Relaxed structures: Fm-3m NaCl(100) on Pnma Ca2Sn(001)

8 cells of NaCl(100) on 3 of Ca2Sn(001), with [011] along [100]; the film is strained by +0.7% and −3.7% in the plane and +0.8% along its normal. The learned potential PET-MAD placed the film on the substrate, for up to three pairs of terminations. DFT then relaxed up to 6 Å on each side of the interface, with the rest of the substrate held and the rest of the film rigid, and the same atoms of each slab alone.

The interface (60 Ca, 56 Cl, 56 Na and 30 Sn atoms), relaxed in r2SCAN+rVV10:
202
Lattice="0 7.9072 0 -15.1215 0 0 0 0 56" pbc="T T F"
Ca -11.342 3.78 7.159
Ca -6.301 3.78 7.159
Ca -1.261 3.78 7.159
Sn -13.862 2.051 7.724
Sn -8.821 2.051 7.724
Sn -3.781 2.051 7.724
Ca -13.869 6.814 7.855
Ca -8.829 6.814 7.855
Ca -3.788 6.814 7.855
Ca -11.343 1.148 9.321
Ca -6.302 1.148 9.321
Ca -1.262 1.148 9.321
Sn -11.347 5.927 9.624
Sn -6.306 5.927 9.624
Sn -1.266 5.927 9.624
Ca -13.861 3.787 10.405
Ca -8.821 3.787 10.405
Ca -3.78 3.787 10.405
Ca -13.859 7.76 11.614
Ca -8.818 7.76 11.614
Ca -3.778 7.76 11.614
Sn -11.341 1.98 12.358
Sn -6.301 1.98 12.358
Sn -1.26 1.98 12.358
Ca -11.341 5.196 12.723
Ca -6.301 5.196 12.723
Ca -1.26 5.196 12.723
Ca -13.861 2.712 14.076
Ca -8.821 2.712 14.076
Ca -3.78 2.712 14.076
Sn -13.861 5.927 14.441
Sn -8.821 5.927 14.441
Sn -3.78 5.927 14.441
Ca -11.341 0.179 15.15
Ca -6.301 0.179 15.15
Ca -1.26 0.179 15.15
Ca -11.341 4.132 16.414
Ca -6.301 4.132 16.414
Ca -1.26 4.132 16.414
Sn -13.861 1.973 17.123
Sn -8.821 1.973 17.123
Sn -3.78 1.973 17.123
Ca -13.861 6.665 17.488
Ca -8.821 6.665 17.488
Ca -3.78 6.665 17.488
Ca -11.341 1.242 18.841
Ca -6.301 1.242 18.841
Ca -1.26 1.242 18.841
Sn -11.341 5.934 19.206
Sn -6.301 5.934 19.206
Sn -1.26 5.934 19.206
Ca -13.861 3.775 19.916
Ca -8.821 3.775 19.916
Ca -3.78 3.775 19.916
Ca -13.861 7.728 21.18
Ca -8.821 7.728 21.18
Ca -3.78 7.728 21.18
Sn -11.341 1.98 21.889
Sn -6.301 1.98 21.889
Sn -1.26 1.98 21.889
Ca -11.341 5.196 22.254
Ca -6.301 5.196 22.254
Ca -1.26 5.196 22.254
Ca -13.861 2.712 23.607
Ca -8.821 2.712 23.607
Ca -3.78 2.712 23.607
Sn -13.861 5.927 23.972
Sn -8.821 5.927 23.972
Sn -3.78 5.927 23.972
Ca -11.336 0.164 24.703
Ca -6.319 0.159 24.698
Ca -1.252 0.154 24.682
Ca -11.325 4.088 25.907
Ca -6.339 4.092 25.906
Ca -1.251 4.1 25.933
Sn -13.854 1.991 26.723
Sn -8.825 1.986 26.663
Sn -3.798 1.986 26.734
Ca -3.771 6.75 26.977
Ca -13.882 6.757 26.986
Ca -8.827 6.768 26.953
Ca -6.332 1.118 28.545
Ca -1.265 1.15 28.523
Sn -11.326 5.861 28.529
Sn -6.33 5.859 28.539
Ca -11.315 1.128 28.58
Sn -1.271 5.826 28.633
Ca -3.896 4.082 29.134
Ca -13.735 4.081 29.169
Ca -8.863 4.057 29.164
Cl -9.064 1.588 30.927
Na -3.295 6.863 31.134
Cl -12.799 1.285 31.294
Na -14.875 6.806 31.307
Cl -5.288 1.116 31.538
Na -6.962 6.749 31.462
Na -11.048 6.803 31.477
Cl -1.476 1.052 31.632
Na -10.996 3.154 32.034
Cl -13.049 4.882 32.035
Cl -8.985 4.98 32.026
Na -7.051 3.068 32.102
Cl -5.022 4.819 32.071
Na -14.836 2.925 32.289
Cl -1.542 4.853 32.311
Na -3.295 2.84 32.36
Cl -10.939 6.951 34.641
Cl -7.168 6.941 34.695
Na -5.276 0.937 34.821
Na -1.489 0.91 34.842
Na -12.825 0.956 34.849
Cl -10.938 2.947 34.769
Cl -7.164 2.937 34.806
Na -12.869 4.974 34.802
Na -9.043 4.975 34.794
Na -5.223 4.975 34.809
Cl -14.696 6.954 34.813
Na -9.049 0.966 34.872
Cl -14.711 2.901 34.919
Na -1.501 4.995 34.912
Cl -3.397 6.954 34.853
Cl -3.386 2.889 34.959
Cl -12.831 0.981 37.632
Cl -9.05 0.981 37.632
Cl -5.27 0.981 37.632
Cl -1.489 0.981 37.632
Na -14.721 2.958 37.632
Na -10.94 2.958 37.632
Na -7.16 2.958 37.632
Na -3.38 2.958 37.632
Cl -12.831 4.935 37.632
Cl -9.05 4.935 37.632
Cl -5.27 4.935 37.632
Cl -1.489 4.935 37.632
Na -14.721 6.912 37.632
Na -10.94 6.912 37.632
Na -7.16 6.912 37.632
Na -3.38 6.912 37.632
Na -12.831 0.981 40.429
Na -9.05 0.981 40.429
Na -5.27 0.981 40.429
Na -1.489 0.981 40.429
Cl -14.721 2.958 40.429
Cl -10.94 2.958 40.429
Cl -7.16 2.958 40.429
Cl -3.38 2.958 40.429
Na -12.831 4.935 40.429
Na -9.05 4.935 40.429
Na -5.27 4.935 40.429
Na -1.489 4.935 40.429
Cl -14.721 6.912 40.429
Cl -10.94 6.912 40.429
Cl -7.16 6.912 40.429
Cl -3.38 6.912 40.429
Cl -12.831 0.981 43.227
Cl -9.05 0.981 43.227
Cl -5.27 0.981 43.227
Cl -1.489 0.981 43.227
Na -14.721 2.958 43.227
Na -10.94 2.958 43.227
Na -7.16 2.958 43.227
Na -3.38 2.958 43.227
Cl -12.831 4.935 43.227
Cl -9.05 4.935 43.227
Cl -5.27 4.935 43.227
Cl -1.489 4.935 43.227
Na -14.721 6.912 43.227
Na -10.94 6.912 43.227
Na -7.16 6.912 43.227
Na -3.38 6.912 43.227
Na -12.82 0.985 46.04
Na -9.039 0.985 46.04
Na -5.259 0.985 46.04
Na -1.479 0.985 46.04
Cl -14.716 2.957 46.01
Cl -10.936 2.957 46.01
Cl -7.156 2.957 46.01
Cl -3.375 2.957 46.01
Na -12.82 4.938 46.04
Na -9.039 4.938 46.04
Na -5.259 4.938 46.04
Na -1.479 4.938 46.04
Cl -14.716 6.911 46.01
Cl -10.936 6.911 46.01
Cl -7.156 6.911 46.01
Cl -3.375 6.911 46.01
Na -14.717 2.956 48.762
Na -10.937 2.956 48.762
Na -7.156 2.956 48.762
Na -3.376 2.956 48.762
Na -14.717 6.91 48.762
Na -10.937 6.91 48.762
Na -7.156 6.91 48.762
Na -3.376 6.91 48.762
Cl -12.827 0.978 48.874
Cl -9.047 0.978 48.874
Cl -5.266 0.978 48.874
Cl -1.486 0.978 48.874
Cl -12.827 4.932 48.874
Cl -9.047 4.932 48.874
Cl -5.266 4.932 48.874
Cl -1.486 4.932 48.874

The strained slab of Fm-3m NaCl(100) alone (56 Cl and 56 Na atoms), relaxed in r2SCAN+rVV10:
112
Lattice="0 7.9072 0 -15.1215 0 0 0 0 30.24" pbc="T T F"
Cl -12.837 0.97 6.678
Cl -9.056 0.97 6.681
Cl -5.277 0.967 6.68
Cl -1.495 0.97 6.684
Cl -12.836 4.925 6.681
Cl -9.057 4.924 6.682
Cl -5.276 4.92 6.679
Cl -1.496 4.925 6.683
Na -14.728 2.95 6.796
Na -10.946 2.947 6.792
Na -7.165 2.946 6.795
Na -3.382 2.944 6.792
Na -14.727 6.9 6.794
Na -10.946 6.901 6.796
Na -7.166 6.899 6.794
Na -3.384 6.902 6.794
Na -12.84 0.972 9.497
Na -9.057 0.973 9.501
Na -5.277 0.973 9.499
Na -1.495 0.971 9.503
Cl -14.728 2.949 9.537
Cl -10.949 2.948 9.536
Cl -3.386 2.95 9.535
Cl -7.167 2.95 9.539
Na -12.838 4.924 9.506
Na -9.058 4.927 9.505
Na -5.276 4.927 9.495
Na -1.498 4.926 9.501
Cl -14.727 6.901 9.539
Cl -10.947 6.903 9.54
Cl -7.167 6.902 9.537
Cl -3.388 6.904 9.538
Cl -12.839 0.976 12.319
Cl -9.059 0.976 12.319
Cl -5.279 0.976 12.319
Cl -1.498 0.976 12.319
Na -14.729 2.953 12.319
Na -10.949 2.953 12.319
Na -7.169 2.953 12.319
Na -3.388 2.953 12.319
Cl -12.839 4.929 12.319
Cl -9.059 4.929 12.319
Cl -5.279 4.929 12.319
Cl -1.498 4.929 12.319
Na -14.729 6.906 12.319
Na -10.949 6.906 12.319
Na -7.169 6.906 12.319
Na -3.388 6.906 12.319
Na -12.839 0.976 15.117
Na -9.059 0.976 15.117
Na -5.279 0.976 15.117
Na -1.498 0.976 15.117
Cl -14.729 2.953 15.117
Cl -10.949 2.953 15.117
Cl -7.169 2.953 15.117
Cl -3.388 2.953 15.117
Na -12.839 4.929 15.117
Na -9.059 4.929 15.117
Na -5.279 4.929 15.117
Na -1.498 4.929 15.117
Cl -14.729 6.906 15.117
Cl -10.949 6.906 15.117
Cl -7.169 6.906 15.117
Cl -3.388 6.906 15.117
Cl -12.839 0.976 17.914
Cl -9.059 0.976 17.914
Cl -5.279 0.976 17.914
Cl -1.498 0.976 17.914
Na -14.729 2.953 17.914
Na -10.949 2.953 17.914
Na -7.169 2.953 17.914
Na -3.388 2.953 17.914
Cl -12.839 4.929 17.914
Cl -9.059 4.929 17.914
Cl -5.279 4.929 17.914
Cl -1.498 4.929 17.914
Na -14.729 6.906 17.914
Na -10.949 6.906 17.914
Na -7.169 6.906 17.914
Na -3.388 6.906 17.914
Na -12.829 0.979 20.728
Na -9.048 0.979 20.728
Na -5.268 0.979 20.728
Na -1.487 0.979 20.728
Cl -14.725 2.952 20.697
Cl -10.945 2.952 20.697
Cl -7.164 2.952 20.697
Cl -3.384 2.952 20.697
Na -12.829 4.933 20.728
Na -9.048 4.933 20.728
Na -5.268 4.933 20.728
Na -1.487 4.933 20.728
Cl -14.725 6.906 20.697
Cl -10.945 6.906 20.697
Cl -7.164 6.906 20.697
Cl -3.384 6.906 20.697
Na -14.726 2.951 23.45
Na -10.945 2.951 23.45
Na -7.165 2.951 23.45
Na -3.385 2.951 23.45
Na -14.726 6.904 23.45
Na -10.945 6.904 23.45
Na -7.165 6.904 23.45
Na -3.385 6.904 23.45
Cl -12.836 0.973 23.562
Cl -9.055 0.973 23.562
Cl -5.275 0.973 23.562
Cl -1.495 0.973 23.562
Cl -12.836 4.926 23.562
Cl -9.055 4.926 23.562
Cl -5.275 4.926 23.562
Cl -1.495 4.926 23.562
